Relaxed structures: P-3m1 TiSe2(0001) on Im-3m Ta(110)

8 cells of TiSe2(0001) on 11 of Ta(110), with [11-20] along [3-3-1]; the film is strained by +1.6% and −4.7% in the plane and +1.6% along its normal. The learned potential PET-MAD placed the film on the substrate, for up to three pairs of terminations. DFT then relaxed up to 6 Å on each side of the interface, with the rest of the substrate held and the rest of the film rigid, and the same atoms of each slab alone.

The interface (32 Se, 55 Ta and 16 Ti atoms), relaxed in r2SCAN+rVV10:
103
Lattice="-6.6563 2.6896 0 -4.7545 -10.7582 0 0 0 33.6" pbc="T T F"
Ta -8.557 -8.071 6.535
Ta -5.705 -8.071 6.535
Ta -9.508 -5.382 6.535
Ta -6.656 -5.382 6.535
Ta -3.803 -5.382 6.535
Ta -7.607 -2.692 6.535
Ta -4.754 -2.692 6.535
Ta -1.901 -2.692 6.535
Ta -5.705 -0.003 6.535
Ta -2.852 -0.003 6.535
Ta -6.656 2.687 6.535
Ta -6.656 -9.414 8.74
Ta -10.46 -6.725 8.74
Ta -7.607 -6.725 8.74
Ta -4.754 -6.725 8.74
Ta -8.558 -4.035 8.74
Ta -5.705 -4.035 8.74
Ta -2.852 -4.035 8.74
Ta -6.656 -1.346 8.74
Ta -3.803 -1.346 8.74
Ta -0.951 -1.346 8.74
Ta -4.754 1.344 8.74
Ta -8.558 -8.069 11.104
Ta -5.705 -8.069 11.104
Ta -9.509 -5.379 11.104
Ta -6.656 -5.379 11.104
Ta -3.804 -5.379 11.104
Ta -7.607 -2.69 11.104
Ta -4.755 -2.69 11.104
Ta -1.902 -2.69 11.104
Ta -5.705 0 11.104
Ta -2.853 0 11.104
Ta 0 0 11.104
Ta -2.847 -4.016 13.337
Ta -3.82 -1.331 13.341
Ta -6.658 -9.379 13.409
Ta -10.449 -6.736 13.444
Ta -7.598 -6.719 13.434
Ta -4.734 -6.747 13.381
Ta -5.712 -4.052 13.357
Ta -8.546 -4.039 13.408
Ta -6.67 -1.334 13.359
Ta -0.955 -1.305 13.393
Ta -4.773 1.347 13.421
Ta -3.79 -5.346 15.592
Ta -4.767 -2.676 15.604
Ta -1.955 -2.655 15.633
Ta -2.875 0.001 15.603
Ta -5.628 -8.027 15.716
Ta -7.624 -2.625 15.71
Ta -5.769 -0.055 15.736
Ta -8.54 -8.126 15.753
Ta -9.418 -5.391 15.764
Ta -6.575 -5.357 15.762
Ta -4.764 -10.731 15.888
Se -7.88 -4.134 17.81
Se -4.133 -8.808 17.862
Se -7.229 -7.436 17.879
Se -5.296 1.358 17.856
Se -8.101 -0.775 18.03
Se -2.009 -0.151 18.015
Se -4.494 -5.366 18.072
Se -4.867 -2.05 18.091
Ti -8.684 -5.887 19.541
Ti -4.806 -10.636 19.62
Ti -8.026 -9.325 19.64
Ti -5.28 -7.232 19.649
Ti -2.423 -5.18 19.654
Ti -2.782 -1.887 19.692
Ti -6.132 -0.55 19.694
Ti -5.595 -3.852 19.761
Se -9.378 -7.734 21.039
Se -6.046 -9.072 21.142
Se -3.226 -7.069 21.097
Se -6.64 -5.698 21.066
Se -3.648 -3.701 21.242
Se -7.032 -2.345 21.151
Se -0.766 -1.679 21.176
Se -4.097 -0.321 21.171
Se -4.045 -8.883 24.151
Se -7.373 -7.538 24.151
Se -4.52 -5.521 24.151
Se -7.848 -4.176 24.151
Se -1.667 -3.503 24.151
Se -4.995 -2.159 24.151
Se -2.143 -0.142 24.151
Se -5.471 1.203 24.151
Ti -4.862 -10.705 25.69
Ti -8.19 -9.36 25.69
Ti -5.338 -7.343 25.69
Ti -8.666 -5.998 25.69
Ti -2.485 -5.326 25.69
Ti -5.813 -3.981 25.69
Ti -2.96 -1.964 25.69
Ti -6.289 -0.619 25.69
Se -6.147 -9.146 27.231
Se -9.475 -7.801 27.231
Se -3.295 -7.129 27.231
Se -6.623 -5.784 27.231
Se -3.77 -3.767 27.231
Se -7.098 -2.422 27.231
Se -0.917 -1.75 27.231
Se -4.245 -0.405 27.231

The strained slab of P-3m1 TiSe2(0001) alone (32 Se and 16 Ti atoms), relaxed in r2SCAN+rVV10:
48
Lattice="-6.6563 2.6896 0 -4.7545 -10.7582 0 0 0 22.4" pbc="T T F"
Se -3.912 -8.783 6.508
Se -7.25 -7.39 6.511
Se -4.388 -5.421 6.508
Se -7.725 -4.028 6.511
Se -1.545 -3.356 6.511
Se -4.863 -2.059 6.508
Se -2.02 0.006 6.511
Se -5.339 1.303 6.508
Ti -4.747 -10.498 8.068
Ti -8.049 -9.3 8.059
Ti -5.221 -7.135 8.068
Ti -8.525 -5.939 8.059
Ti -2.343 -5.266 8.059
Ti -5.698 -3.774 8.067
Ti -2.82 -1.905 8.058
Ti -6.172 -0.411 8.068
Se -6.025 -9.042 9.607
Se -9.361 -7.654 9.611
Se -3.181 -6.982 9.611
Se -6.5 -5.679 9.607
Se -3.656 -3.62 9.611
Se -6.976 -2.318 9.607
Se -0.794 -1.645 9.607
Se -4.132 -0.258 9.611
Se -4.005 -8.822 12.676
Se -7.334 -7.477 12.676
Se -4.481 -5.46 12.676
Se -7.809 -4.115 12.676
Se -1.628 -3.443 12.676
Se -4.956 -2.098 12.676
Se -2.104 -0.081 12.676
Se -5.432 1.264 12.676
Ti -4.823 -10.644 14.215
Ti -8.151 -9.299 14.215
Ti -5.299 -7.282 14.215
Ti -8.627 -5.937 14.215
Ti -2.446 -5.265 14.215
Ti -5.774 -3.92 14.215
Ti -2.921 -1.903 14.215
Ti -6.25 -0.558 14.215
Se -6.108 -9.085 15.757
Se -9.436 -7.74 15.757
Se -3.255 -7.068 15.757
Se -6.584 -5.723 15.757
Se -3.731 -3.706 15.757
Se -7.059 -2.361 15.757
Se -0.878 -1.689 15.757
Se -4.206 -0.344 15.757
